Relaxed structures: I4/mmm Y2BiO2(103) on Fm-3m ZrN(100)

3 cells of Y2BiO2(103) on 10 of ZrN(100), with [3-1-1] along [010]; the film is strained by +2.1% and +0.3% in the plane and −1.1% along its normal. The learned potential PET-MAD placed the film on the substrate, for up to three pairs of terminations. DFT then relaxed up to 6 Å on each side of the interface, with the rest of the substrate held and the rest of the film rigid, and the same atoms of each slab alone.

The interface (12 Bi, 60 N, 24 O, 24 Y and 60 Zr atoms), relaxed in r2SCAN+rVV10:
180
Lattice="-6.4773 6.4773 0 -9.716 -6.4773 0 0 0 38.4" pbc="T T F"
N -12.95 -3.237 7.308
N -9.712 -3.237 7.308
N -6.473 -3.237 7.308
N -16.189 0.001 7.308
N -12.95 0.001 7.308
N -9.712 0.001 7.308
N -6.473 0.001 7.308
N -3.234 0.001 7.308
N -9.712 3.24 7.308
N -6.473 3.24 7.308
Zr -11.334 -4.857 7.511
Zr -8.095 -4.857 7.511
Zr -14.572 -1.619 7.511
Zr -11.334 -1.619 7.511
Zr -8.095 -1.619 7.511
Zr -4.856 -1.619 7.511
Zr -11.334 1.62 7.511
Zr -8.095 1.62 7.511
Zr -4.856 1.62 7.511
Zr -8.095 4.858 7.511
N -8.095 -4.859 9.663
Zr -9.716 -3.24 9.696
Zr -6.478 -3.24 9.696
N -11.333 -1.62 9.663
N -8.095 -1.62 9.663
N -4.856 -1.62 9.663
Zr -12.955 -0.001 9.696
Zr -9.716 -0.001 9.696
Zr -6.478 -0.001 9.696
Zr -3.239 -0.001 9.696
Zr 0 -0.001 9.696
N -11.333 1.619 9.663
N -8.095 1.619 9.663
N -4.856 1.619 9.663
N -1.617 1.619 9.663
Zr -9.716 3.238 9.696
Zr -6.478 3.238 9.696
Zr -3.239 3.238 9.696
N -8.095 4.857 9.663
N -4.856 4.857 9.663
Zr -8.097 -4.858 11.972
N -9.716 -3.239 11.972
N -6.477 -3.239 11.972
Zr -11.335 -1.619 11.972
Zr -8.097 -1.619 11.972
Zr -4.858 -1.619 11.972
N -12.955 0 11.972
N -9.716 0 11.972
N -6.477 0 11.972
N -3.239 0 11.972
N 0 0 11.972
Zr -11.335 1.619 11.972
Zr -8.097 1.619 11.972
Zr -4.858 1.619 11.972
Zr -1.619 1.619 11.972
N -9.716 3.239 11.972
N -6.477 3.239 11.972
N -3.239 3.239 11.972
Zr -8.097 4.858 11.972
Zr -4.858 4.858 11.972
N -8.097 -4.858 14.262
Zr -9.716 -3.239 14.262
Zr -6.477 -3.239 14.262
N -11.335 -1.619 14.262
N -8.097 -1.619 14.262
N -4.858 -1.619 14.262
Zr -12.955 0 14.262
Zr -9.716 0 14.262
Zr -6.477 0 14.262
Zr -3.239 0 14.262
Zr 0 0 14.262
N -11.335 1.619 14.262
N -8.097 1.619 14.262
N -4.858 1.619 14.262
N -1.619 1.619 14.262
Zr -9.716 3.239 14.262
Zr -6.477 3.239 14.262
Zr -3.239 3.239 14.262
N -8.097 4.858 14.262
N -4.858 4.858 14.262
Zr -14.546 -1.638 16.548
Zr -11.336 -1.609 16.521
Zr -8.094 -1.608 16.498
Zr -11.32 1.599 16.537
Zr -8.059 1.645 16.548
Zr -4.871 1.629 16.521
Zr -1.64 1.622 16.526
Zr -8.118 4.848 16.538
Zr -8.088 -4.859 16.556
N -12.951 -3.236 16.618
N -9.714 -3.241 16.603
N -6.476 -3.239 16.573
Zr -4.844 -1.619 16.568
N -12.945 -0.002 16.602
N -9.697 0.004 16.586
N -6.471 0.003 16.643
N -3.239 0.003 16.589
N -0.012 -0.007 16.571
N -9.713 3.224 16.615
N -6.469 3.26 16.64
Zr -9.713 -6.449 18.705
Zr -6.507 -3.198 18.727
N -11.318 -1.584 18.74
N -8.093 -1.648 18.693
N -4.884 1.651 18.662
Zr -9.756 -3.233 18.829
Zr -9.62 -0.049 18.761
Zr -3.278 0.006 18.816
N -11.334 1.573 18.824
N -1.615 1.577 18.752
N -8.13 4.892 18.808
N -14.511 -1.61 18.948
Zr -12.917 -0.012 18.898
Zr -6.47 0.037 18.927
N -8.048 1.649 18.855
Zr -9.702 3.169 18.895
Zr -3.189 3.177 18.881
N -8.095 -4.826 18.982
N -4.861 -1.681 19.019
Zr -6.44 3.296 18.951
O -13.028 0.098 21.013
O -9.882 2.63 20.985
O -6.634 4.104 21.022
Y -7.936 -4.595 21.649
Bi -4.307 1.329 21.641
Bi -11.138 -3.129 21.739
Y -4.662 -2.091 21.712
Y -14.321 -1.683 21.71
Bi -8.047 -0.73 21.767
Y -11.103 0.845 21.799
Y -1.4 -0.306 21.876
Y -7.916 2.677 22.055
O -5.881 -3.915 22.234
O -15.493 0.097 22.319
O -9.045 4.519 22.549
O -8.184 -4.07 23.788
O -4.965 -1.83 23.857
O -1.611 0.197 23.955
Y -6.14 -3.598 24.538
Y -9.269 -5.837 24.627
Y -9.361 -2.294 24.592
Bi -12.57 -0.717 24.606
Y -6.099 -0.071 24.614
Y -2.809 2.002 24.613
Bi -6.013 3.549 24.638
Y -2.877 -1.512 24.71
Bi -9.483 1.466 24.76
O -10.454 -4.073 25.334
O -7.286 -1.862 25.29
O -4.013 0.271 25.335
O -9.583 -1.877 26.781
O -6.345 0.282 26.781
O -3.106 2.441 26.781
Y -10.739 -0.119 27.44
Bi -13.918 1.269 27.404
Y -7.5 2.04 27.44
Bi -10.679 3.428 27.404
Y -4.261 4.199 27.44
Bi -7.441 5.587 27.404
Y -10.742 -3.65 27.503
Y -7.503 -1.491 27.503
Y -4.265 0.668 27.503
O -11.912 -1.873 28.175
O -8.673 0.286 28.175
O -5.434 2.445 28.175
O -14.182 -1.969 29.672
O -10.943 0.19 29.672
O -7.704 2.349 29.672
Bi -8.775 -3.082 30.344
Y -12.114 -1.562 30.306
Bi -5.536 -0.923 30.344
Y -8.876 0.597 30.306
Bi -2.297 1.236 30.344
Y -5.637 2.756 30.306
Y -15.328 -0.256 30.429
Y -12.089 1.903 30.429
Y -8.85 4.062 30.429
O -13.262 0.159 31.115
O -10.024 2.318 31.115
O -6.785 4.477 31.115

The strained slab of I4/mmm Y2BiO2(103) alone (12 Bi, 24 O and 24 Y atoms), relaxed in r2SCAN+rVV10:
60
Lattice="-6.4773 6.4773 0 -9.716 -6.4773 0 0 0 24" pbc="T T F"
O -13.274 0.387 6.956
O -10.04 2.546 6.956
O -6.794 4.7 6.956
Y -14.45 -1.355 7.641
Y -11.214 0.808 7.644
Y -7.976 2.961 7.638
Y -7.952 -4.354 7.744
Bi -11.272 -2.831 7.718
Y -4.72 -2.19 7.745
Bi -8.038 -0.68 7.722
Y -1.477 -0.035 7.741
Bi -4.83 1.45 7.716
O -15.602 0.37 8.367
O -12.365 2.531 8.371
O -9.125 4.69 8.366
O -8.174 -4.013 9.86
O -4.931 -1.858 9.865
O -1.696 0.307 9.856
Y -9.347 -5.766 10.595
Y -6.109 -3.607 10.598
Y -9.336 -2.242 10.553
Y -2.867 -1.448 10.594
Y -6.096 -0.085 10.551
Y -2.863 2.075 10.551
Bi -12.674 -0.621 10.724
Bi -9.446 1.537 10.732
Bi -6.208 3.683 10.72
O -10.492 -4.019 11.287
O -7.252 -1.862 11.29
O -4.01 0.298 11.29
O -9.539 -1.903 12.739
O -6.3 0.256 12.739
O -3.062 2.415 12.739
Y -10.694 -0.145 13.398
Bi -13.874 1.243 13.362
Y -7.456 2.014 13.398
Bi -10.635 3.402 13.362
Y -4.217 4.173 13.398
Bi -7.396 5.561 13.362
Y -10.698 -3.676 13.461
Y -7.459 -1.517 13.461
Y -4.22 0.642 13.461
O -11.867 -1.899 14.133
O -8.629 0.26 14.133
O -5.39 2.419 14.133
O -14.137 -1.996 15.63
O -10.899 0.163 15.63
O -7.66 2.323 15.63
Bi -8.73 -3.108 16.302
Y -12.07 -1.588 16.264
Bi -5.492 -0.949 16.302
Y -8.832 0.571 16.264
Bi -2.253 1.21 16.302
Y -5.593 2.73 16.264
Y -15.283 -0.282 16.387
Y -12.045 1.877 16.387
Y -8.806 4.036 16.387
O -13.218 0.133 17.073
O -9.979 2.292 17.073
O -6.741 4.451 17.073
